Relaxed structures from a DFT study of O on N's site at the I2 stacking fault on (0001) in GaN (P63mc)

They can include metastable forms and reference structures, such as a clean host or a free molecule. Learned potentials proposed many of the starting structures, and made any amorphous part.

A guest at one site (Ga120N119O, charge +1), relaxed in r2SCAN:
240
Lattice="9.551 -5.5143 0 0 11.0286 0 -1.5918 -0.9191 25.9299" pbc="T T T"
Ga 4.775 -2.758 0.003
Ga 7.959 -2.757 0.003
Ga 0 0 0.003
Ga 3.183 -0.001 0.003
Ga 6.367 -0.001 0.003
Ga 1.591 2.757 0.003
Ga 4.775 2.757 0.005
Ga 7.959 2.757 0.003
Ga -0.001 5.514 0.003
Ga 3.183 5.514 0.003
Ga 6.367 5.514 0.003
Ga 1.591 8.271 0.003
N 4.775 -2.757 1.95
N -0.001 0 1.95
N -0.001 5.514 1.95
N 7.959 -2.757 1.95
N 3.183 0 1.95
N 6.367 0 1.95
N 1.591 2.757 1.95
N 4.775 2.757 1.951
N 7.959 2.757 1.95
N 3.183 5.514 1.95
N 6.367 5.514 1.95
N 1.591 8.271 1.95
Ga 6.367 -3.676 2.593
Ga 1.591 -0.919 2.593
Ga 4.775 -0.919 2.593
Ga 7.959 -0.919 2.593
Ga -0.001 1.838 2.593
Ga 3.183 1.838 2.594
Ga 6.367 1.838 2.594
Ga 1.591 4.595 2.593
Ga 4.775 4.595 2.594
Ga 7.959 4.595 2.593
Ga -0.001 7.352 2.593
Ga 3.183 7.352 2.593
N 6.367 -3.676 4.544
N 1.591 -0.919 4.543
N 4.775 -0.919 4.544
N 7.959 -0.919 4.543
N 0 1.838 4.543
N 3.183 1.838 4.544
N 6.367 1.838 4.544
N 1.591 4.595 4.544
N 4.775 4.595 4.544
N 7.959 4.595 4.544
N 0 7.352 4.544
N 3.183 7.352 4.543
Ga 4.775 -2.757 5.182
Ga 7.959 -2.757 5.182
Ga 0 0 5.182
Ga 3.183 0 5.183
Ga 6.367 0 5.183
Ga 1.591 2.757 5.183
Ga 4.775 2.757 5.183
Ga 7.959 2.757 5.182
Ga 0 5.514 5.182
Ga 3.183 5.514 5.183
Ga 6.367 5.514 5.182
Ga 1.591 8.272 5.182
N 4.775 -2.757 7.136
N 7.959 -2.757 7.136
N 0 0 7.136
N 3.183 0 7.136
N 6.367 0 7.136
N 1.592 2.757 7.136
N 4.775 2.757 7.136
N 7.959 2.757 7.136
N 0 5.514 7.136
N 3.183 5.514 7.136
N 6.367 5.514 7.136
N 1.592 8.272 7.136
Ga 6.367 -3.676 7.77
Ga 1.592 -0.919 7.771
Ga 4.775 -0.919 7.771
Ga 7.959 -0.919 7.771
Ga 0 1.838 7.771
Ga 3.183 1.838 7.772
Ga 6.367 1.838 7.771
Ga 1.592 4.595 7.771
Ga 4.775 4.595 7.771
Ga 7.959 4.596 7.771
Ga 0 7.353 7.771
Ga 3.183 7.352 7.771
N 6.368 -3.676 9.727
N 1.592 -0.919 9.729
N 4.775 -0.919 9.729
N 7.959 -0.919 9.728
N 0 1.838 9.729
N 3.184 1.838 9.73
N 6.367 1.838 9.729
N 1.592 4.595 9.729
N 4.776 4.595 9.729
N 7.96 4.596 9.728
N 0 7.353 9.727
N 3.184 7.352 9.728
Ga 4.776 -2.758 10.357
Ga 7.959 -2.757 10.357
Ga 0 0 10.358
Ga 3.184 0 10.358
Ga 6.368 0 10.358
Ga 1.592 2.757 10.358
Ga 4.776 2.757 10.358
Ga 7.96 2.757 10.357
Ga 0 5.515 10.357
Ga 3.184 5.514 10.358
Ga 6.368 5.515 10.357
Ga 1.592 8.271 10.357
N 4.776 -2.758 12.319
N 7.959 -2.757 12.319
N 0.001 0 12.322
N 3.184 0 12.324
N 6.368 0 12.322
N 1.593 2.757 12.324
N 4.776 2.757 12.324
N 7.96 2.757 12.319
N 0 5.515 12.319
N 3.184 5.514 12.322
N 6.368 5.515 12.319
N 1.592 8.271 12.319
Ga 3.184 -1.842 12.95
Ga 1.589 0.917 12.945
Ga 4.779 0.917 12.945
Ga -0.002 3.678 12.95
Ga 3.184 3.68 12.945
Ga 6.371 3.678 12.95
Ga 7.959 -4.594 12.951
Ga 6.368 -1.84 12.951
Ga 7.961 0.92 12.951
Ga 1.591 6.434 12.951
Ga 4.778 6.434 12.951
Ga 0.001 9.189 12.951
N 7.961 -4.594 14.912
N 3.185 -1.841 14.912
N 6.367 -1.837 14.912
N 1.594 0.92 14.928
N 4.775 0.92 14.928
N 7.959 0.92 14.912
N -0.001 3.677 14.912
N 3.185 3.675 14.928
N 6.371 3.677 14.912
N 1.593 6.432 14.912
N 4.777 6.432 14.912
N 0.002 9.191 14.912
Ga 6.368 -3.676 15.547
Ga 1.594 -0.929 15.545
Ga 4.775 -0.929 15.545
Ga 7.957 -0.917 15.549
Ga -0.007 1.844 15.545
Ga 3.185 1.838 15.467
Ga 6.376 1.844 15.545
Ga 1.584 4.599 15.545
Ga 4.785 4.599 15.545
Ga 7.963 4.597 15.549
Ga 3.184 7.349 15.549
Ga 0.001 7.352 15.547
N 6.368 -3.676 17.502
N 1.603 -0.914 17.502
N 4.766 -0.914 17.502
N 7.958 -0.918 17.504
N 0.01 1.844 17.502
O 3.184 1.838 17.506
N 6.359 1.844 17.502
N 1.592 4.584 17.502
N 4.777 4.584 17.502
N 7.962 4.596 17.504
N 3.184 7.349 17.504
N 0.001 7.352 17.502
Ga 7.954 -4.596 18.15
Ga 3.184 -1.848 18.156
Ga 6.372 -1.843 18.15
Ga 1.525 0.88 18.173
Ga 4.844 0.88 18.173
Ga 7.966 0.918 18.15
Ga -0.007 3.681 18.156
Ga 6.376 3.681 18.156
Ga 3.184 3.754 18.173
Ga 1.59 6.439 18.15
Ga 4.779 6.439 18.15
Ga -0.003 9.185 18.15
N 7.962 -4.594 20.096
N 3.184 -1.84 20.099
N 6.365 -1.837 20.096
N 1.599 0.922 20.09
N 4.769 0.923 20.09
N 7.957 0.92 20.096
N -0.001 3.677 20.099
N 3.184 3.668 20.09
N 6.369 3.677 20.099
N 1.592 6.43 20.096
N 4.776 6.43 20.096
N 0.003 9.192 20.096
Ga 6.368 -3.677 20.747
Ga 7.956 -0.918 20.748
Ga 7.963 4.597 20.748
Ga 3.184 7.348 20.748
Ga 0 7.352 20.747
Ga 1.594 -0.927 20.751
Ga 4.774 -0.926 20.751
Ga -0.005 1.843 20.751
Ga 3.184 1.838 20.755
Ga 6.373 1.843 20.751
Ga 1.585 4.597 20.751
Ga 4.783 4.597 20.751
N 6.367 -3.677 22.691
N 1.592 -0.918 22.691
N 4.775 -0.918 22.691
N 7.959 -0.919 22.691
N 0.001 1.837 22.691
N 3.184 1.838 22.69
N 6.366 1.837 22.691
N 1.593 4.594 22.691
N 4.774 4.594 22.691
N 7.959 4.595 22.691
N 0 7.352 22.691
N 3.184 7.352 22.691
Ga 7.959 -4.596 23.341
Ga 3.184 -1.839 23.342
Ga 6.368 -1.839 23.341
Ga 1.591 0.918 23.344
Ga 4.776 0.918 23.344
Ga 7.96 0.918 23.341
Ga -0.001 3.676 23.342
Ga 3.184 3.677 23.344
Ga 6.368 3.676 23.342
Ga 1.592 6.434 23.341
Ga 4.775 6.434 23.341
Ga -0.001 9.19 23.341
N 7.959 -4.595 25.286
N 3.183 -1.838 25.286
N 6.367 -1.838 25.286
N 1.592 0.919 25.287
N 4.775 0.919 25.287
N 7.958 0.919 25.286
N 0 3.676 25.286
N 3.183 3.676 25.287
N 6.367 3.676 25.286
N 1.591 6.433 25.286
N 4.775 6.433 25.286
N 0 9.19 25.286

A guest at one site (Ga120N119O, charge +1), relaxed in r2SCAN:
240
Lattice="9.551 -5.5143 0 0 11.0286 0 -1.5918 -0.9191 25.9299" pbc="T T T"
N 4.774 -2.755 1.944
N 7.959 -2.768 1.941
O 0 0 1.943
N 3.175 0.006 1.941
N 6.368 0 1.941
N 1.593 2.746 1.941
N 4.778 2.759 1.944
N 7.97 2.763 1.941
N 0 5.512 1.944
N 3.184 5.515 1.941
N 6.377 5.521 1.941
N 1.582 8.277 1.941
Ga 6.36 -3.671 2.595
Ga 1.659 -0.957 2.612
Ga 4.782 -0.919 2.589
Ga 7.957 -0.913 2.59
Ga 3.192 1.843 2.595
Ga 6.364 1.834 2.589
Ga 0 1.916 2.612
Ga 1.595 4.601 2.59
Ga 4.77 4.595 2.589
Ga 7.893 4.557 2.612
Ga 0 7.344 2.595
Ga 3.188 7.348 2.589
N 6.366 -3.675 4.538
N 1.585 -0.915 4.529
N 4.773 -0.917 4.535
N 7.96 -0.922 4.535
N 0 1.831 4.529
N 3.186 1.839 4.538
N 6.37 1.84 4.535
N 1.592 4.593 4.535
N 4.779 4.597 4.535
N 7.967 4.6 4.529
N 0.001 7.351 4.538
N 3.182 7.354 4.535
Ga 4.773 -2.755 5.188
Ga 7.953 -2.755 5.191
Ga 0 0 5.194
Ga 3.189 0.006 5.191
Ga 6.368 0 5.187
Ga 1.599 2.759 5.191
Ga 4.779 2.759 5.188
Ga 7.962 2.751 5.191
Ga 0 5.511 5.188
Ga 3.184 5.515 5.187
Ga 6.363 5.52 5.191
Ga 1.59 8.265 5.191
N 4.776 -2.757 7.131
N 7.961 -2.758 7.131
N 0 0 7.13
N 3.182 0 7.131
N 6.368 0 7.13
N 1.591 2.757 7.131
N 4.776 2.758 7.131
N 7.96 2.759 7.131
N 0 5.515 7.131
N 3.184 5.515 7.13
N 6.37 5.514 7.131
N 1.592 8.274 7.131
Ga 6.367 -3.675 7.781
Ga 1.593 -0.919 7.784
Ga 4.777 -0.919 7.781
Ga 7.96 -0.918 7.781
Ga 0.001 1.839 7.784
Ga 3.185 1.839 7.781
Ga 6.367 1.838 7.781
Ga 1.592 4.596 7.781
Ga 4.776 4.595 7.781
Ga 7.959 4.595 7.784
Ga 0.001 7.352 7.781
Ga 3.185 7.353 7.781
N 6.368 -3.676 9.726
N 1.592 -0.918 9.727
N 4.776 -0.918 9.726
N 7.96 -0.919 9.726
N 0.001 1.838 9.727
N 3.184 1.839 9.726
N 6.368 1.839 9.726
N 1.593 4.595 9.726
N 4.776 4.596 9.726
N 7.96 4.596 9.727
N 0.001 7.353 9.726
N 3.184 7.353 9.726
Ga 4.776 -2.756 10.371
Ga 7.959 -2.757 10.372
Ga 0.001 0 10.373
Ga 3.184 0.001 10.372
Ga 6.368 0 10.371
Ga 1.593 2.758 10.372
Ga 4.776 2.758 10.371
Ga 7.96 2.757 10.372
Ga 0.001 5.514 10.371
Ga 3.184 5.515 10.371
Ga 6.368 5.515 10.372
Ga 1.592 8.272 10.372
N 4.776 -2.757 12.321
N 7.96 -2.757 12.321
N 0.001 0 12.322
N 3.184 0.001 12.321
N 6.368 0 12.321
N 1.592 2.758 12.321
N 4.776 2.758 12.321
N 7.96 2.758 12.321
N 0.001 5.515 12.321
N 3.184 5.515 12.321
N 6.368 5.515 12.321
N 1.592 8.272 12.321
Ga 7.96 -4.595 12.965
Ga 3.184 -1.838 12.965
Ga 6.368 -1.838 12.965
Ga 1.592 0.92 12.965
Ga 4.776 0.92 12.965
Ga 7.96 0.919 12.965
Ga 0 3.677 12.965
Ga 3.184 3.677 12.965
Ga 6.368 3.677 12.965
Ga 1.592 6.434 12.965
Ga 4.776 6.434 12.965
Ga 0 9.191 12.965
N 7.96 -4.595 14.918
N 3.184 -1.838 14.917
N 6.368 -1.838 14.917
N 1.592 0.919 14.918
N 4.776 0.92 14.917
N 7.96 0.92 14.917
N 0 3.676 14.917
N 3.184 3.677 14.917
N 6.368 3.677 14.917
N 1.592 6.434 14.917
N 4.776 6.434 14.917
N 0 9.191 14.918
Ga 6.368 -3.676 15.559
Ga 1.592 -0.919 15.559
Ga 4.776 -0.919 15.558
Ga 7.96 -0.919 15.558
Ga 0 1.838 15.559
Ga 3.184 1.839 15.559
Ga 6.368 1.839 15.559
Ga 1.592 4.596 15.558
Ga 4.776 4.596 15.559
Ga 7.96 4.596 15.559
Ga 0 7.353 15.559
Ga 3.184 7.353 15.558
N 6.368 -3.676 17.513
N 1.592 -0.919 17.513
N 4.776 -0.919 17.512
N 7.96 -0.919 17.512
N 0 1.838 17.513
N 3.184 1.838 17.512
N 6.368 1.839 17.513
N 1.592 4.596 17.512
N 4.776 4.596 17.513
N 7.96 4.596 17.513
N 0 7.353 17.513
N 3.184 7.353 17.512
Ga 7.96 -4.595 18.148
Ga 3.184 -1.838 18.147
Ga 6.368 -1.838 18.147
Ga 1.592 0.919 18.147
Ga 4.776 0.919 18.147
Ga 7.96 0.919 18.147
Ga 0 3.677 18.147
Ga 3.184 3.677 18.147
Ga 6.368 3.677 18.148
Ga 1.592 6.434 18.147
Ga 4.776 6.434 18.147
Ga 0 9.191 18.148
N 7.96 -4.595 20.106
N 3.184 -1.837 20.104
N 6.368 -1.838 20.104
N 1.592 0.919 20.105
N 4.776 0.92 20.104
N 7.96 0.92 20.104
N 0.001 3.676 20.104
N 3.184 3.677 20.104
N 6.368 3.677 20.106
N 1.592 6.434 20.104
N 4.776 6.434 20.104
N 0 9.191 20.106
Ga 6.367 -3.675 20.735
Ga 1.593 -0.918 20.735
Ga 4.776 -0.919 20.735
Ga 7.96 -0.919 20.735
Ga 0.001 1.839 20.735
Ga 3.185 1.839 20.735
Ga 6.368 1.838 20.735
Ga 1.592 4.596 20.735
Ga 4.775 4.596 20.735
Ga 7.96 4.596 20.737
Ga 0.001 7.352 20.735
Ga 3.184 7.353 20.735
N 6.368 -3.676 22.697
N 1.592 -0.919 22.697
N 4.776 -0.919 22.694
N 7.96 -0.919 22.694
N 0 1.839 22.697
N 3.184 1.838 22.694
N 6.367 1.838 22.697
N 1.592 4.596 22.694
N 4.776 4.595 22.697
N 7.96 4.596 22.705
N 0.001 7.353 22.697
N 3.184 7.353 22.694
Ga 7.96 -4.589 23.319
Ga 3.186 -1.839 23.324
Ga 6.368 -1.836 23.324
Ga 1.594 0.92 23.324
Ga 4.774 0.918 23.324
Ga 7.96 0.917 23.324
Ga 0.001 3.679 23.324
Ga 3.182 3.676 23.324
Ga 6.363 3.674 23.319
Ga 1.594 6.433 23.324
Ga 4.774 6.435 23.324
Ga 0.005 9.188 23.319
N 7.96 -4.595 25.299
N 3.183 -1.837 25.284
N 6.368 -1.839 25.284
N 1.594 0.92 25.284
N 4.777 0.92 25.284
N 7.96 0.917 25.284
N 0 3.676 25.284
N 3.185 3.677 25.284
N 6.368 3.677 25.298
N 1.591 6.434 25.284
N 4.774 6.435 25.284
N 0 9.191 25.298
Ga 7.96 4.596 25.83
Ga 3.182 -3.674 25.918
Ga 6.359 -3.672 25.914
Ga 1.6 -0.913 25.914
Ga 4.776 -0.919 25.915
Ga 0.009 1.843 25.914
Ga 3.187 1.84 25.918
Ga 6.369 1.829 25.914
Ga -1.591 4.593 25.918
Ga 1.592 4.596 25.915
Ga 4.768 4.601 25.914
Ga 0 7.343 25.914

A guest at one site (Ga120N119O, charge +1), relaxed in r2SCAN:
240
Lattice="9.551 -5.5143 0 0 11.0286 0 -1.5918 -0.9191 25.9299" pbc="T T T"
Ga 3.184 -0.077 0.019
Ga 6.375 -0.005 0.003
Ga 1.525 2.796 0.019
Ga 4.842 2.796 0.019
Ga 3.184 5.523 0.003
Ga 9.543 5.51 0.003
N 4.775 -2.754 1.943
N 7.962 -2.759 1.943
N -0.002 -0.001 1.946
N 3.184 0.008 1.937
N 6.369 -0.001 1.946
N 1.599 2.753 1.937
N 4.769 2.753 1.937
N 7.956 2.756 1.943
N 0.002 5.513 1.943
N 3.184 5.516 1.946
N 6.365 5.513 1.943
N 1.592 8.274 1.943
Ga 6.367 -3.676 2.594
Ga 1.585 -0.921 2.598
Ga 4.782 -0.921 2.598
Ga 7.962 -0.921 2.596
Ga -0.005 1.833 2.598
Ga 3.184 1.838 2.602
Ga 6.372 1.833 2.598
Ga 1.594 4.602 2.598
Ga 4.773 4.602 2.598
Ga 7.956 4.593 2.596
Ga 0 7.352 2.594
Ga 3.184 7.356 2.596
N 6.367 -3.676 4.538
N 1.593 -0.918 4.538
N 4.774 -0.918 4.538
N 7.959 -0.919 4.539
N 0.002 1.839 4.538
N 3.184 1.838 4.537
N 6.366 1.839 4.538
N 1.592 4.593 4.538
N 4.775 4.593 4.538
N 7.959 4.595 4.539
N 0 7.352 4.538
N 3.184 7.352 4.539
Ga 4.775 -2.758 5.189
Ga 7.959 -2.757 5.189
Ga 0 0 5.189
Ga 3.184 -0.001 5.191
Ga 6.368 0 5.189
Ga 1.591 2.757 5.191
Ga 4.776 2.757 5.191
Ga 7.96 2.757 5.189
Ga -0.001 5.515 5.189
Ga 3.184 5.515 5.189
Ga 6.368 5.515 5.189
Ga 1.592 8.271 5.189
N 4.775 -2.757 7.133
N 7.959 -2.757 7.133
N 0 0 7.133
N 3.183 0.001 7.134
N 6.367 0 7.133
N 1.592 2.757 7.134
N 4.775 2.757 7.134
N 7.959 2.757 7.133
N 0 5.514 7.133
N 3.183 5.514 7.133
N 6.367 5.514 7.133
N 1.592 8.272 7.133
Ga 6.367 -3.676 7.78
Ga 1.591 -0.919 7.781
Ga 4.776 -0.919 7.781
Ga 7.959 -0.919 7.78
Ga 0 1.838 7.781
Ga 3.184 1.838 7.782
Ga 6.367 1.838 7.781
Ga 1.592 4.596 7.781
Ga 4.775 4.596 7.781
Ga 7.959 4.595 7.78
Ga 0 7.352 7.78
Ga 3.184 7.353 7.78
N 6.367 -3.676 9.728
N 1.592 -0.919 9.728
N 4.775 -0.919 9.728
N 7.959 -0.919 9.728
N 0 1.838 9.728
N 3.184 1.838 9.729
N 6.367 1.838 9.728
N 1.592 4.595 9.728
N 4.775 4.595 9.728
N 7.959 4.595 9.728
N 0 7.352 9.728
N 3.183 7.352 9.728
Ga 4.775 -2.757 10.369
Ga 7.959 -2.757 10.369
Ga 0 0 10.37
Ga 3.183 0 10.37
Ga 6.367 0 10.369
Ga 1.591 2.757 10.37
Ga 4.775 2.757 10.37
Ga 7.959 2.757 10.369
Ga 0 5.514 10.369
Ga 3.183 5.514 10.369
Ga 6.367 5.515 10.369
Ga 1.592 8.271 10.369
N 4.775 -2.757 12.322
N 7.959 -2.757 12.322
N 0 0 12.322
N 3.183 0 12.323
N 6.367 0 12.322
N 1.592 2.757 12.323
N 4.775 2.757 12.323
N 7.959 2.757 12.322
N 0 5.514 12.322
N 3.183 5.514 12.322
N 6.367 5.515 12.322
N 1.592 8.271 12.322
Ga 7.959 -4.595 12.962
Ga 3.183 -1.838 12.962
Ga 6.367 -1.838 12.962
Ga 1.592 0.919 12.963
Ga 4.775 0.919 12.962
Ga 7.959 0.919 12.962
Ga 0 3.676 12.962
Ga 3.183 3.676 12.962
Ga 6.367 3.676 12.962
Ga 1.592 6.433 12.962
Ga 4.775 6.433 12.962
Ga 0 9.191 12.962
N 7.959 -4.595 14.918
N 3.183 -1.838 14.918
N 6.367 -1.838 14.918
N 1.592 0.919 14.919
N 4.775 0.919 14.918
N 7.959 0.919 14.918
N 0 3.676 14.918
N 3.183 3.676 14.918
N 6.367 3.676 14.918
N 1.592 6.433 14.918
N 4.775 6.433 14.918
N 0 9.191 14.918
Ga 6.367 -3.676 15.555
Ga 1.592 -0.919 15.556
Ga 4.775 -0.919 15.556
Ga 7.959 -0.919 15.555
Ga 0 1.838 15.556
Ga 3.183 1.838 15.556
Ga 6.367 1.838 15.555
Ga 1.592 4.595 15.556
Ga 4.775 4.595 15.555
Ga 7.959 4.595 15.556
Ga 0 7.352 15.555
Ga 3.183 7.352 15.555
N 6.367 -3.676 17.512
N 1.592 -0.918 17.515
N 4.775 -0.919 17.513
N 7.959 -0.919 17.512
N 0 1.838 17.515
N 3.183 1.838 17.515
N 6.367 1.838 17.512
N 1.592 4.595 17.513
N 4.775 4.595 17.512
N 7.959 4.595 17.513
N 0 7.353 17.512
N 3.184 7.353 17.512
Ga 7.958 -4.595 18.143
Ga 3.184 -1.839 18.143
Ga 6.368 -1.838 18.143
Ga 1.592 0.919 18.145
Ga 4.776 0.919 18.143
Ga 7.959 0.919 18.143
Ga 0 3.677 18.143
Ga 3.184 3.677 18.143
Ga 6.367 3.676 18.143
Ga 1.592 6.434 18.143
Ga 4.775 6.433 18.143
Ga -0.001 9.19 18.143
N 7.959 -4.595 20.105
N 3.183 -1.838 20.105
N 6.367 -1.838 20.101
N 1.592 0.919 20.113
N 4.776 0.919 20.105
N 7.959 0.919 20.102
N 0 3.676 20.105
N 3.184 3.676 20.105
N 6.367 3.676 20.101
N 1.592 6.433 20.101
N 4.775 6.433 20.102
N 0 9.19 20.105
Ga 6.365 -3.675 20.732
Ga 1.592 -0.925 20.726
Ga 4.777 -0.92 20.732
Ga 7.957 -0.918 20.732
Ga -0.005 1.841 20.726
Ga 3.189 1.841 20.726
Ga 6.369 1.839 20.732
Ga 1.592 4.597 20.732
Ga 4.777 4.596 20.732
Ga 7.957 4.594 20.732
Ga 0 7.35 20.732
Ga 3.184 7.35 20.732
N 6.368 -3.677 22.692
N 1.592 -0.919 22.706
N 4.777 -0.92 22.691
N 7.96 -0.92 22.692
N 0 1.838 22.706
N 3.183 1.838 22.706
N 6.366 1.838 22.692
N 1.592 4.597 22.691
N 4.775 4.594 22.692
N 7.957 4.594 22.691
N 0 7.353 22.692
N 3.183 7.353 22.692
Ga 1.592 0.919 23.237
Ga 7.951 -4.601 23.322
Ga 3.192 -1.842 23.322
Ga 6.37 -1.84 23.326
Ga 4.784 0.913 23.322
Ga 7.959 0.919 23.323
Ga 0.001 3.686 23.322
Ga 3.183 3.686 23.322
Ga 6.365 3.675 23.326
Ga 1.592 6.436 23.326
Ga 4.775 6.433 23.323
Ga -0.009 9.186 23.322
N 7.969 -4.601 25.279
N 3.184 -1.827 25.279
N 6.37 -1.839 25.281
O 1.592 0.919 25.281
N 4.766 0.913 25.279
N 7.959 0.919 25.279
N 0.01 3.671 25.279
N 3.174 3.671 25.279
N 6.365 3.675 25.281
N 1.592 6.436 25.281
N 4.775 6.433 25.279
N -0.001 9.202 25.279
Ga 6.361 -3.676 25.927
Ga 7.956 -0.914 25.927
Ga 6.373 1.839 25.927
Ga 4.779 4.6 25.927
Ga -0.002 7.347 25.927
Ga 3.186 7.347 25.927
